Relaxed crystal structures

LaBi2O3N (P21/m), relaxed in r2SCAN+rVV10:
{"group": "P2_1/m", "cell": {"a": 6.964, "b": 3.947, "c": 9.718, "beta": 106.14}, "sites": [["La", "2e", 0.2495, 0.25, 0.0004], ["O", "2e", 0.956, 0.25, 0.0965], ["Bi", "2e", 0.0403, 0.25, 0.3222], ["N", "2e", 0.3582, 0.25, 0.3129], ["O", "2e", 0.544, 0.25, 0.8994], ["Bi", "2e", 0.4645, 0.25, 0.6725], ["O", "2e", 0.1259, 0.25, 0.7228]]}

YBi2Cu2O4 (I4/mmm), relaxed in r2SCAN+rVV10:
{"group": "I4/mmm", "cell": {"a": 3.778, "c": 20.472}, "sites": [["Y", "2a", 0, 0, 0], ["O", "8g", 0, 0.5, 0.0679], ["Bi", "4e", 0, 0, 0.3757], ["Cu", "4d", 0, 0.5, 0.25]]}

LaBi4Ni2O4 (I4/mmm), relaxed in r2SCAN+rVV10:
{"group": "I4/mmm", "cell": {"a": 3.916, "c": 27.288}, "sites": [["La", "2a", 0, 0, 0], ["O", "8g", 0, 0.5, 0.056], ["Bi", "4e", 0, 0, 0.4044], ["Bi", "4e", 0, 0, 0.1867], ["Ni", "4d", 0, 0.5, 0.25]]}

La3Bi2Ni2O4 (I4/mmm), relaxed in r2SCAN+rVV10:
{"group": "I4/mmm", "cell": {"a": 4.197, "c": 23.865}, "sites": [["La", "2a", 0, 0, 0], ["O", "8g", 0, 0.5, 0.0609], ["La", "4e", 0, 0, 0.3976], ["Bi", "4e", 0, 0, 0.19], ["Ni", "4d", 0, 0.5, 0.25]]}

Y2Bi2Ni2ThO4 (I4/mmm), relaxed in r2SCAN+rVV10:
{"group": "I4/mmm", "cell": {"a": 3.904, "c": 25.329}, "sites": [["Th", "2a", 0, 0, 0], ["O", "8g", 0, 0.5, 0.0553], ["Y", "4e", 0, 0, 0.4009], ["Bi", "4e", 0, 0, 0.1813], ["Ni", "4d", 0, 0.5, 0.25]]}

Y2BiO2 (I4/mmm), relaxed in r2SCAN+D4:
{"group": "I4/mmm", "cell": {"a": 3.858, "c": 13.428}, "sites": [["Bi", "2a", 0, 0, 0], ["O", "4d", 0, 0.5, 0.25], ["Y", "4e", 0, 0, 0.3318]]}

YBi2Cu3O4Cl (P4mm), relaxed in r2SCAN+rVV10:
{"group": "P4mm", "cell": {"a": 3.808, "c": 23.622}, "sites": [["Y", "1a", 0, 0, 0], ["O", "2c", 0.5, 0, 0.0587], ["Bi", "1b", 0.5, 0.5, 0.1062], ["Cl", "1a", 0, 0, 0.1896], ["Bi", "1b", 0.5, 0.5, 0.2723], ["O", "2c", 0.5, 0, 0.3199], ["Y", "1a", 0, 0, 0.3784], ["O", "2c", 0.5, 0, 0.4372], ["Bi", "1b", 0.5, 0.5, 0.4847], ["Cl", "1a", 0, 0, 0.5667], ["Cu", "2c", 0.5, 0, 0.6487], ["Cu", "1a", 0, 0, 0.7173], ["Cu", "1b", 0.5, 0.5, 0.7149], ["Cu", "2c", 0.5, 0, 0.7825], ["Bi", "1b", 0.5, 0.5, 0.8931], ["O", "2c", 0.5, 0, 0.9415]]}

YBi12Cu6O14Se6 (P4mm), relaxed in r2SCAN+rVV10:
{"group": "P4mm", "cell": {"a": 3.853, "c": 45.158}, "sites": [["Y", "1a", 0, 0, -0.0001], ["O", "2c", 0.5, 0, 0.0285], ["Bi", "1b", 0.5, 0.5, 0.0542], ["Se", "1a", 0, 0, 0.1004], ["Bi", "1b", 0.5, 0.5, 0.1357], ["O", "2c", 0.5, 0, 0.1659], ["Bi", "1a", 0, 0, 0.1921], ["Se", "1b", 0.5, 0.5, 0.2367], ["Bi", "1a", 0, 0, 0.2722], ["O", "2c", 0.5, 0, 0.3025], ["Bi", "1b", 0.5, 0.5, 0.3286], ["Se", "1a", 0, 0, 0.3732], ["Bi", "1b", 0.5, 0.5, 0.4087], ["O", "2c", 0.5, 0, 0.4389], ["Bi", "1a", 0, 0, 0.4651], ["Se", "1b", 0.5, 0.5, 0.5097], ["Bi", "1a", 0, 0, 0.5452], ["O", "2c", 0.5, 0, 0.5754], ["Bi", "1b", 0.5, 0.5, 0.6016], ["Se", "1a", 0, 0, 0.6461], ["Bi", "1b", 0.5, 0.5, 0.6817], ["O", "2c", 0.5, 0, 0.7119], ["Bi", "1a", 0, 0, 0.7382], ["Se", "1b", 0.5, 0.5, 0.7793], ["Cu", "2c", 0.5, 0, 0.8138], ["Cu", "1a", 0, 0, 0.8501], ["Cu", "1b", 0.5, 0.5, 0.8493], ["Cu", "2c", 0.5, 0, 0.8837], ["Bi", "1b", 0.5, 0.5, 0.9438], ["O", "2c", 0.5, 0, 0.9675]]}

KY2Bi20Cu12O24Se10 (P4mm), relaxed in r2SCAN+rVV10:
{"group": "P4mm", "cell": {"a": 5.452, "c": 41.805}, "sites": [["Y", "1a", 0, 0, 0.0083], ["Y", "1b", 0.5, 0.5, 0.0083], ["O", "4d", 0.25, 0.25, 0.0372], ["Bi", "2c", 0.5, 0, 0.0662], ["Se", "1a", 0, 0, 0.1128], ["Se", "1b", 0.5, 0.5, 0.1128], ["Bi", "2c", 0.5, 0, 0.1525], ["O", "4d", 0.25, 0.25, 0.1844], ["Bi", "1a", 0, 0, 0.2133], ["Bi", "1b", 0.5, 0.5, 0.2133], ["Se", "2c", 0.5, 0, 0.2597], ["Bi", "1a", 0, 0, 0.2994], ["Bi", "1b", 0.5, 0.5, 0.2994], ["O", "4d", 0.25, 0.25, 0.3313], ["Bi", "2c", 0.5, 0, 0.3601], ["Se", "1a", 0, 0, 0.4066], ["Se", "1b", 0.5, 0.5, 0.4066], ["Bi", "2c", 0.5, 0, 0.4463], ["O", "4d", 0.25, 0.25, 0.4782], ["Bi", "1a", 0, 0, 0.507], ["Bi", "1b", 0.5, 0.5, 0.507], ["Se", "2c", 0.5, 0, 0.5535], ["Bi", "1a", 0, 0, 0.5932], ["Bi", "1b", 0.5, 0.5, 0.5932], ["O", "4d", 0.25, 0.25, 0.6251], ["Bi", "2c", 0.5, 0, 0.6541], ["Se", "1a", 0, 0, 0.6972], ["Se", "1b", 0.5, 0.5, 0.6976], ["Cu", "4d", 0.2479, 0.2479, 0.735], ["Cu", "1a", 0, 0, 0.7749], ["Cu", "1b", 0.5, 0.5, 0.7725], ["Cu", "2c", 0.5, 0, 0.7737], ["Cu", "4d", 0.2562, 0.2562, 0.8098], ["K", "1a", 0, 0, 0.8708], ["Bi", "2c", 0.5, 0, 0.9471], ["O", "4d", 0.2498, 0.2498, 0.9709]]}

KY2Bi20Cu12O24Se10 (Pmm2), relaxed in r2SCAN+rVV10:
{"group": "Pmm2", "cell": {"a": 5.461, "b": 5.466, "c": 40.662}, "sites": [["Y", "1a", 0, 0, -0.0056], ["Y", "1d", 0.5, 0.5, -0.0056], ["O", "4i", 0.2499, 0.2498, 0.0255], ["Bi", "1b", 0, 0.5, 0.0544], ["Bi", "1c", 0.5, 0, 0.0544], ["Se", "1a", 0, 0, 0.1039], ["Se", "1d", 0.5, 0.5, 0.1039], ["Bi", "1b", 0, 0.5, 0.1455], ["Bi", "1c", 0.5, 0, 0.1455], ["O", "4i", 0.25, 0.25, 0.1774], ["Bi", "1a", 0, 0, 0.2078], ["Bi", "1d", 0.5, 0.5, 0.2078], ["Se", "1b", 0, 0.5, 0.2534], ["Se", "1c", 0.5, 0, 0.2534], ["Bi", "1a", 0, 0, 0.2973], ["Bi", "1d", 0.5, 0.5, 0.2973], ["O", "4i", 0.25, 0.25, 0.3284], ["Bi", "1b", 0, 0.5, 0.3595], ["Bi", "1c", 0.5, 0, 0.3595], ["Se", "1a", 0, 0, 0.4032], ["Se", "1d", 0.5, 0.5, 0.4033], ["Bi", "1b", 0, 0.5, 0.4489], ["Bi", "1c", 0.5, 0, 0.4491], ["O", "4i", 0.2493, 0.2504, 0.4793], ["Bi", "1a", 0, 0, 0.5113], ["Bi", "1d", 0.5, 0.5, 0.5114], ["Se", "1b", 0, 0.5, 0.5537], ["Se", "1c", 0.5, 0, 0.5514], ["Bi", "1a", 0, 0, 0.6028], ["Bi", "1d", 0.5, 0.5, 0.6028], ["O", "4i", 0.2583, 0.2417, 0.6311], ["Bi", "1c", 0.5, 0, 0.6583], ["K", "1b", 0, 0.5, 0.6724], ["Se", "1a", 0, 0, 0.7177], ["Se", "1d", 0.5, 0.5, 0.7198], ["Cu", "4i", 0.2461, 0.2446, 0.7542], ["Cu", "1a", 0, 0, 0.7949], ["Cu", "1d", 0.5, 0.5, 0.7914], ["Cu", "1b", 0, 0.5, 0.7935], ["Cu", "1c", 0.5, 0, 0.7938], ["Cu", "4i", 0.2648, 0.2655, 0.8311], ["Bi", "1a", 0, 0, 0.8722], ["Bi", "1b", 0, 0.5, 0.9319], ["Bi", "1c", 0.5, 0, 0.9319], ["O", "4i", 0.2509, 0.2509, 0.9577]]}

KY2Bi20Cu12O24Se10 (P4mm), relaxed in r2SCAN+rVV10:
{"group": "P4mm", "cell": {"a": 5.464, "c": 40.637}, "sites": [["Y", "1a", 0, 0, -0.0031], ["Y", "1b", 0.5, 0.5, -0.0038], ["O", "4d", 0.2516, 0.2516, 0.0279], ["Bi", "2c", 0.5, 0, 0.0565], ["Se", "1a", 0, 0, 0.1041], ["Bi", "2c", 0.5, 0, 0.1466], ["O", "4d", 0.2514, 0.2514, 0.1774], ["Bi", "1a", 0, 0, 0.209], ["Bi", "1b", 0.5, 0.5, 0.2092], ["Se", "2c", 0.5, 0, 0.2522], ["Bi", "1a", 0, 0, 0.2971], ["Bi", "1b", 0.5, 0.5, 0.297], ["O", "4d", 0.25, 0.25, 0.3279], ["Bi", "2c", 0.5, 0, 0.3592], ["Se", "1a", 0, 0, 0.403], ["Se", "1b", 0.5, 0.5, 0.4029], ["Bi", "2c", 0.5, 0, 0.4471], ["O", "4d", 0.25, 0.25, 0.4782], ["Bi", "1a", 0, 0, 0.5093], ["Bi", "1b", 0.5, 0.5, 0.5092], ["Se", "2c", 0.5, 0, 0.5537], ["Bi", "1a", 0, 0, 0.5972], ["Bi", "1b", 0.5, 0.5, 0.5973], ["O", "4d", 0.2496, 0.2496, 0.6287], ["Bi", "2c", 0.5, 0, 0.6597], ["Se", "1a", 0, 0, 0.7023], ["Se", "1b", 0.5, 0.5, 0.7018], ["Cu", "4d", 0.2449, 0.2449, 0.7413], ["Cu", "1a", 0, 0, 0.7839], ["Cu", "1b", 0.5, 0.5, 0.7771], ["Cu", "2c", 0.5, 0, 0.7801], ["Cu", "4d", 0.2599, 0.2599, 0.8176], ["Se", "1b", 0.5, 0.5, 0.8601], ["K", "1a", 0, 0, 0.8757], ["Bi", "2c", 0.5, 0, 0.9347], ["O", "4d", 0.2486, 0.2486, 0.96]]}
